Relaxed structures from a DFT study of an O vacancy holding one H in amorphous In-Ga-Zn oxide (In:Ga:Zn = 1:2:1)

They can include metastable forms and reference structures, such as a clean host or a free molecule. Learned potentials proposed many of the starting structures, and made any amorphous part.

A periodic cell (Ga36HIn18O98Zn18, charge +1), relaxed in HSE06:
171
Lattice="12.8322 0 0 0 12.8322 0 0 0 12.8322" pbc="T T T"
Zn 7.467 1.468 0.07
Zn 2.181 2.32 0.07
Ga 2.215 12.166 0.055
O 6.635 7.987 0.232
O 11.807 8.967 0.334
O 9.43 7.082 0.412
O 8.743 10.16 0.476
O 4.521 0.145 0.724
O 5.834 10.354 0.735
O 10.611 12.59 0.655
Ga 10.03 2.764 0.801
O 12.291 5.892 0.753
O 7.723 12.515 0.761
O 1.614 3.894 0.896
O 4.126 8.131 0.898
O 6.303 2.72 0.99
O 4.333 5.317 1.025
O 11.809 2.452 1.15
O 1.46 7.69 1.167
O 2.896 10.766 1.19
Ga 12.687 4.119 1.292
In 12.469 0.366 1.354
O 1.669 0.787 1.426
Ga 7.341 9.41 1.414
O 7.265 5.551 1.549
Ga 4.588 11.359 1.628
Ga 9.243 11.742 1.628
Zn 4.993 1.601 1.972
In 5.532 6.846 1.969
Ga 2.328 9.18 1.988
Ga 7.225 3.828 2.136
Ga 11.887 9.457 2.086
Zn 3.137 4.287 2.22
O 8.913 2.991 2.277
Zn 8.81 6.593 2.252
O 7.35 8.054 2.741
O 10.647 10.734 2.653
In 0.323 6.618 2.779
O 0.713 9.779 2.848
O 3.656 2.564 2.87
O 11.488 7.905 3.028
O 7.632 10.615 2.972
O 8.821 0.2 3.052
O 12.26 4.671 3.065
Zn 2.03 1.565 3.236
O 2.03 5.436 3.345
O 12.346 0.114 3.445
O 4.805 11.09 3.436
O 3.251 8.66 3.513
O 5.921 0.778 3.708
Ga 9.151 1.835 3.8
O 6.52 3.752 3.813
O 4.873 6.184 3.826
Ga 7.294 12.277 3.792
O 9.596 6.047 3.897
Ga 7.612 9.191 4.222
Ga 11.345 11.492 4.191
In 0.93 3.864 4.435
Zn 3.012 6.782 4.395
O 10.679 2.604 4.473
Zn 10.74 4.595 4.511
Ga 10.42 7.588 4.49
O 2.332 0.351 4.742
Ga 4.383 9.514 4.657
Ga 11.855 1.25 4.838
Zn 0.671 9.301 4.811
In 4.272 12.57 4.825
Ga 5.866 5.141 4.921
O 0.924 7.346 4.86
Ga 6.199 2.211 5.032
O 9.177 8.848 5.028
O 10.449 12.803 5.16
O 8.015 1.901 5.264
O 6.132 9.118 5.308
O 11.952 10.348 5.444
O 7.507 11.751 5.521
O 12.428 4.899 5.858
O 3.868 8.008 6.021
O 4.085 10.806 5.961
O 5.633 3.691 6.105
O 6.621 6.364 6.098
O 11.189 7.475 6.138
O 4.989 1.105 6.229
O 2.842 5.387 6.298
Ga 1.678 0.807 6.415
O 12.717 1.112 6.431
H 3.609 2.083 6.434
Ga 0.005 6.676 6.387
O 9.503 4.41 6.519
O 2.697 2.393 6.675
O 1.365 9.663 6.681
In 9.229 12.192 6.664
Zn 8.971 2.632 6.825
Ga 5.575 7.725 6.8
Zn 9.79 8.786 6.941
Zn 6.77 10.553 6.894
Zn 8.24 5.777 7.069
Ga 2.844 7.009 7.244
Ga 2.8 10.594 7.239
Zn 11.225 4.468 7.413
Ga 2.895 4.056 7.494
O 2.3 12.342 7.536
O 8.708 10.411 7.641
In 12.527 10.371 7.633
O 9.312 1.065 7.881
Ga 5.962 3.62 7.923
O 1.144 6.983 7.886
Ga 5.256 0.585 8.028
O 11.031 11.809 8.001
O 8.758 7.404 8.053
O 6.294 8.928 8.08
O 6.055 11.803 8.232
O 4.395 6.916 8.267
In 11.651 0.873 8.425
O 6.545 1.911 8.354
O 7.171 4.827 8.481
O 11.121 9.095 8.528
O 11.621 2.976 8.575
O 4.313 3.791 8.608
O 11.655 5.918 8.603
O 3.37 9.946 8.869
O 0.863 1.322 9.003
O 1.797 4.255 9.038
Ga 7.583 8.242 9.266
Zn 5.233 10.397 9.264
O 4.063 0.683 9.417
Ga 0.482 3.002 9.447
In 9.856 10.615 9.425
In 10.386 7.283 9.485
O 0.572 11.206 9.534
In 8.011 1.162 9.645
In 2.134 12.67 9.693
O 8.886 3.03 9.835
In 0.448 5.891 9.845
Ga 4.776 6.963 10.034
Ga 7.964 4.577 10.101
Zn 3.505 3.991 10.332
O 6.559 7.203 10.363
O 8.983 8.879 10.391
O 11.227 1.031 10.54
O 9.152 5.914 10.614
Ga 2.615 9.65 10.565
O 8.789 12.217 10.557
In 10.725 3.083 10.76
O 12.656 3.948 10.867
O 6.065 10.102 10.968
O 4.126 5.647 11.098
O 3.925 8.367 11.065
O 6.556 0.715 11.238
O 11.634 7.063 11.223
Ga 12.763 10.773 11.247
O 10.926 10.897 11.226
O 0.975 9.22 11.311
O 2.988 11.305 11.268
In 4.498 0.941 11.449
O 1.435 6.603 11.469
O 6.947 4.606 11.626
O 2.35 0.841 11.678
Ga 10.265 12.809 11.687
O 3.971 2.923 11.872
In 7.196 11.504 11.911
In 7.701 6.481 12.142
O 9.315 1.734 12.288
Ga 5.211 9.007 12.333
Zn 10.045 9.135 12.295
Ga 0.257 7.774 12.39
Zn 5.317 4.167 12.547
O 10.248 4.24 12.53
Ga 10.768 6.007 12.521
In 3.057 6.579 12.715
O 0.402 11.807 12.697

A periodic cell (Ga36HIn18O98Zn18, charge +1), relaxed in r2SCAN:
171
Lattice="12.8322 0 0 0 12.8322 0 0 0 12.8322" pbc="T T T"
Ga 2.166 12.164 0.016
Zn 7.486 1.484 0.091
O 6.682 8.007 0.195
O 11.817 8.958 0.346
O 9.506 7.093 0.416
O 8.755 10.186 0.452
O 10.581 12.606 0.64
O 5.833 10.362 0.713
O 4.487 0.196 0.766
Ga 10.055 2.772 0.764
O 7.684 12.534 0.795
O 6.257 2.741 0.937
O 4.158 8.139 0.856
O 1.653 3.831 0.994
O 4.37 5.312 0.997
O 12.226 5.701 1.056
O 11.81 2.416 1.193
O 1.451 7.713 1.164
O 2.884 10.793 1.187
O 1.612 0.743 1.362
Ga 7.364 9.418 1.394
In 12.402 0.3 1.468
O 7.333 5.58 1.486
Ga 12.759 3.973 1.555
Ga 4.591 11.38 1.609
Ga 9.233 11.753 1.625
In 5.608 6.865 1.898
Zn 5.037 1.642 2.014
Ga 2.3 9.219 1.977
Ga 7.212 3.858 2.053
Ga 11.889 9.45 2.104
O 8.864 2.988 2.166
Zn 3.2 4.283 2.202
Zn 8.891 6.573 2.249
O 10.679 10.758 2.633
O 7.417 8.044 2.71
In 0.359 6.606 2.829
O 3.647 2.578 2.936
O 0.714 9.771 2.889
O 8.826 0.207 3.029
Zn 2.298 1.233 3.028
O 7.646 10.616 2.95
O 11.511 7.896 3.054
O 12.629 4.486 3.379
O 2.228 5.551 3.361
O 4.831 11.143 3.426
O 3.274 8.729 3.482
O 12.308 0.161 3.57
O 5.957 0.831 3.678
Ga 9.133 1.884 3.696
O 6.568 3.768 3.755
O 5.005 6.236 3.781
Ga 7.3 12.29 3.761
O 9.722 5.967 3.858
O 10.765 2.583 4.122
Ga 7.62 9.185 4.199
Ga 11.358 11.478 4.22
Zn 3.216 6.917 4.317
Ga 10.423 7.557 4.505
Zn 10.833 4.511 4.585
Ga 4.423 9.595 4.604
O 2.42 0.365 4.684
Zn 0.653 9.222 4.846
In 1.277 4.466 4.943
Ga 5.992 5.172 4.87
In 4.383 12.615 4.902
Ga 6.256 2.24 5.048
O 0.845 7.249 4.989
O 9.17 8.825 5.01
Ga 11.573 1.214 5.098
O 8.082 1.93 5.224
O 10.3 12.662 5.17
O 6.123 9.096 5.265
O 11.897 10.243 5.425
O 7.387 11.742 5.498
O 12.378 4.931 6.045
O 3.851 7.971 5.971
O 4.171 10.807 5.983
O 5.686 3.754 6.058
O 6.686 6.411 6.063
O 5.121 1.143 6.237
O 1.936 2.802 6.223
O 11.09 7.496 6.197
Ga 1.718 0.925 6.321
O 2.745 5.356 6.302
O 12.758 0.64 6.4
H 10.855 2.101 6.495
O 9.477 4.436 6.529
O 1.378 9.793 6.646
Ga 12.681 6.724 6.652
In 9.079 12.182 6.715
Zn 9.171 2.546 6.772
Ga 5.572 7.713 6.768
Zn 9.734 8.804 6.945
Zn 6.662 10.547 6.875
Zn 8.228 5.777 7.11
Ga 2.813 7.019 7.216
Ga 2.809 10.726 7.209
Ga 2.763 3.912 7.442
Zn 11.122 4.439 7.527
O 2.563 12.55 7.45
In 12.469 10.45 7.558
O 8.62 10.356 7.66
Ga 5.915 3.634 7.882
Ga 5.235 0.641 8.037
O 9.163 0.996 7.968
O 1.173 7.074 7.979
O 10.948 11.825 8.011
O 8.734 7.421 8.071
O 6.229 8.929 8.068
O 4.388 6.851 8.207
O 6.073 11.856 8.236
In 11.642 0.911 8.345
O 6.479 1.977 8.441
O 4.197 3.583 8.481
O 7.03 4.913 8.495
O 11.704 6.019 8.533
O 11.129 9.116 8.541
O 11.624 3.022 8.7
O 3.37 10.04 8.837
O 0.915 1.398 8.899
O 1.782 4.29 9.055
Ga 7.557 8.281 9.26
Zn 5.229 10.469 9.257
In 9.822 10.629 9.428
O 4.091 0.696 9.474
Ga 0.499 3.008 9.532
In 10.379 7.315 9.517
O 0.579 11.314 9.453
In 2.16 12.734 9.633
In 7.956 1.183 9.683
O 8.879 3.061 9.781
In 0.452 5.894 9.893
Ga 4.783 6.961 9.978
Ga 7.927 4.583 10.051
Zn 3.502 3.98 10.241
O 6.545 7.236 10.369
O 8.979 8.875 10.424
O 11.279 1.021 10.517
O 9.143 5.907 10.54
Ga 2.643 9.685 10.524
O 8.783 12.211 10.59
In 10.706 3.085 10.759
O 6.082 10.103 10.931
O 12.69 3.969 10.952
O 4.125 5.629 11.031
O 3.92 8.37 11.017
O 0.966 9.276 11.214
O 10.935 10.888 11.217
Ga 12.768 10.856 11.158
O 6.548 0.727 11.284
O 11.687 7 11.284
O 2.993 11.331 11.268
In 4.489 0.961 11.499
O 1.439 6.632 11.52
O 6.96 4.608 11.614
O 2.297 0.866 11.651
Ga 10.287 12.815 11.658
O 3.923 2.961 11.83
In 7.201 11.512 11.92
In 7.777 6.481 12.118
O 9.324 1.745 12.241
Ga 0.309 7.9 12.344
Ga 5.238 9.005 12.281
Zn 10.065 9.153 12.292
Zn 5.306 4.182 12.462
O 10.213 4.263 12.508
Ga 10.878 5.973 12.647
In 3.097 6.587 12.691
O 0.361 11.78 12.696
Zn 2.106 2.371 12.786

A periodic cell (Ga36HIn18O98Zn18, charge +1), relaxed in HSE06:
171
Lattice="12.8322 0 0 0 12.8322 0 0 0 12.8322" pbc="T T T"
Ga 2.161 12.161 0.004
Zn 7.497 1.471 0.08
O 6.725 8.012 0.18
O 9.511 7.058 0.427
O 11.813 8.959 0.354
O 8.759 10.184 0.46
O 10.596 12.583 0.63
O 5.83 10.346 0.714
O 4.492 0.178 0.753
Ga 10.064 2.783 0.773
O 4.213 8.089 0.816
O 7.692 12.52 0.783
O 6.284 2.733 0.941
O 1.643 3.802 1.017
O 4.357 5.303 0.983
O 12.234 5.688 1.081
O 11.805 2.413 1.229
O 1.443 7.746 1.185
O 2.873 10.782 1.177
O 1.603 0.723 1.357
Ga 7.364 9.418 1.393
In 12.402 0.297 1.458
O 7.324 5.565 1.501
Ga 12.762 3.963 1.584
Ga 4.583 11.361 1.595
Ga 9.238 11.751 1.613
In 5.617 6.843 1.878
Zn 5.064 1.619 2.004
Ga 2.235 9.263 2.015
Ga 7.221 3.847 2.068
Ga 11.865 9.438 2.112
O 8.879 2.992 2.179
Zn 3.195 4.284 2.204
Zn 8.877 6.565 2.255
O 10.655 10.741 2.638
O 7.405 8.043 2.702
In 0.36 6.6 2.836
O 3.664 2.566 2.895
O 0.671 9.814 2.912
O 8.828 0.206 3.017
Zn 2.312 1.238 3.006
O 7.629 10.609 2.959
O 11.523 7.89 3.069
O 12.639 4.483 3.402
O 2.221 5.55 3.372
O 4.801 11.148 3.415
O 3.268 8.74 3.461
O 12.294 0.137 3.55
O 5.967 0.812 3.684
Ga 9.141 1.876 3.697
O 6.565 3.756 3.76
O 5.014 6.217 3.759
Ga 7.318 12.284 3.769
O 9.734 5.965 3.859
O 10.762 2.572 4.163
Ga 7.61 9.173 4.193
Ga 11.344 11.463 4.212
Zn 3.237 6.924 4.288
Ga 10.424 7.549 4.512
Zn 10.837 4.51 4.605
Ga 4.41 9.606 4.591
O 2.438 0.39 4.674
Ga 5.984 5.161 4.868
Zn 0.621 9.225 4.87
In 4.382 12.612 4.894
Ga 6.261 2.226 5.048
In 1.276 4.487 4.961
O 0.836 7.257 4.984
O 9.151 8.795 5.008
Ga 11.587 1.187 5.073
O 8.084 1.927 5.213
O 10.302 12.657 5.163
O 6.11 9.103 5.254
O 11.873 10.256 5.444
O 7.415 11.741 5.501
O 3.849 7.965 5.954
O 4.13 10.813 5.959
O 5.699 3.741 6.058
O 12.388 4.946 6.061
O 6.666 6.403 6.061
O 5.127 1.126 6.231
O 1.939 2.818 6.22
O 11.103 7.502 6.197
Ga 1.728 0.939 6.301
O 2.74 5.358 6.31
O 12.769 0.684 6.384
H 10.846 2.048 6.544
O 9.483 4.436 6.546
Ga 12.693 6.738 6.655
O 1.356 9.826 6.657
In 9.095 12.193 6.715
Zn 9.175 2.54 6.758
Ga 5.569 7.724 6.754
Zn 9.74 8.805 6.944
Zn 6.689 10.553 6.879
Zn 8.213 5.773 7.113
Ga 2.817 7.022 7.206
Ga 2.796 10.745 7.211
O 2.55 12.568 7.446
Ga 2.748 3.92 7.451
Zn 11.127 4.471 7.543
In 12.46 10.462 7.574
O 8.645 10.374 7.657
Ga 5.907 3.621 7.88
Ga 5.226 0.629 8.033
O 9.114 0.987 7.969
O 1.183 7.076 7.972
O 10.96 11.851 8.02
O 8.75 7.415 8.072
O 6.252 8.926 8.054
O 4.389 6.882 8.197
O 6.049 11.844 8.222
In 11.632 0.941 8.327
O 6.45 1.969 8.461
O 4.19 3.599 8.473
O 7.036 4.884 8.496
O 11.126 9.131 8.545
O 11.719 6.039 8.562
O 11.608 3.038 8.711
O 3.364 10.049 8.829
O 0.885 1.397 8.922
O 1.771 4.287 9.062
Ga 7.571 8.269 9.249
Zn 5.23 10.453 9.252
In 9.825 10.641 9.421
O 4.083 0.68 9.472
Ga 0.483 3.015 9.53
In 10.385 7.324 9.526
O 0.594 11.308 9.452
In 2.149 12.747 9.631
In 7.941 1.179 9.681
O 8.857 3.047 9.834
In 0.449 5.889 9.923
Ga 4.782 6.98 9.966
Ga 7.922 4.583 10.059
Zn 3.517 3.99 10.239
O 6.543 7.252 10.361
O 8.989 8.882 10.406
O 11.259 1.032 10.506
O 9.133 5.917 10.527
Ga 2.641 9.695 10.516
O 8.783 12.214 10.595
In 10.701 3.08 10.763
O 12.681 3.973 10.947
O 6.085 10.12 10.936
O 4.111 5.652 11.008
O 3.931 8.393 10.998
Ga 12.775 10.859 11.148
O 0.967 9.278 11.212
O 10.942 10.892 11.198
O 6.543 0.717 11.279
O 11.692 7 11.3
O 2.976 11.337 11.259
In 4.487 0.952 11.487
O 1.437 6.633 11.545
O 2.309 0.866 11.649
O 6.951 4.644 11.614
Ga 10.286 12.823 11.655
O 3.942 2.951 11.816
In 7.203 11.514 11.916
In 7.797 6.491 12.109
O 9.341 1.74 12.27
Ga 5.268 8.989 12.267
Zn 10.077 9.192 12.277
Ga 0.317 7.915 12.355
Zn 5.318 4.166 12.479
O 10.241 4.257 12.505
Ga 10.897 5.968 12.665
In 3.116 6.595 12.674
O 0.36 11.788 12.679
Zn 2.127 2.362 12.797
